Relaxed surfaces of MnBeB3 (Cm)

Miller indices refer to the conventional cell with roughly a = 7.3 Å, b = 3.0 Å, c = 4.8 Å, beta = 130.6°. A slab's termination, or an adsorbate's site, needn't be the most stable one. Unless it was free, the lattice is the bulk crystal's, which may come from another functional.

A (31-2) slab (36 B, 12 Be and 12 Mn atoms), relaxed in r2SCAN with the first 22 atoms held:
60
Lattice="6.3355 0 0 -2.8382 6.7963 0 0 0 24.855" pbc="T T F"
B 5.279 1.844 10.665
B 0.692 5.242 10.665
Be 4.006 0.231 11.409
Be -0.58 3.629 11.409
B 2.536 3.273 11.734
B -2.051 6.671 11.734
B 5.636 0.73 12.045
Mn 0.937 1.942 11.962
B 1.049 4.128 12.045
Mn 2.686 5.341 11.962
B 2.295 0.232 12.428
B 4.044 3.631 12.428
Be 2.771 2.017 13.171
Be -1.815 5.416 13.171
B -0.447 1.662 13.496
B 1.301 5.06 13.496
Mn 4.289 0.331 13.725
Mn -0.298 3.729 13.725
B 4.401 2.517 13.807
B -0.186 5.915 13.807
B 1.06 2.019 14.19
B 2.809 5.417 14.19
B 3.663 3.02 8.145
Be 3.3 4.903 8.053
Be -1.098 6.091 8.068
B -1.161 3.955 8.227
B 2.198 6.539 8.233
B 0.393 3.203 8.346
B 3.536 0.404 8.501
Mn 0.691 5.164 8.532
Mn 5.184 1.785 8.563
B 2.084 3.444 8.725
B 0.19 0.025 8.886
Be 0.73 1.792 9.542
Be 2.356 5.293 9.792
B 3.761 1.475 9.903
B -0.784 4.836 9.895
Mn 2.172 0.144 10.135
Mn 3.92 3.561 10.21
B 2.31 2.311 10.31
B -2.272 5.691 10.292
Be 6.148 0.427 14.894
Be 1.508 3.813 14.916
B 2.924 0.029 15.293
B 4.672 3.455 15.278
Mn 3.054 2.112 15.509
Mn -1.55 5.51 15.479
B 3.152 4.287 15.572
B 1.444 0.87 15.657
B 4.432 0.426 16.045
B -0.228 3.882 16.097
Be 4.886 2.156 16.792
Be 0.226 5.63 16.821
Mn 0.042 0.503 17.039
B 3.398 5.248 16.987
B 1.661 1.918 17.065
Mn 1.746 3.954 17.09
B 0.195 2.632 17.251
B 3.188 2.83 17.341
B 1.955 5.991 17.274
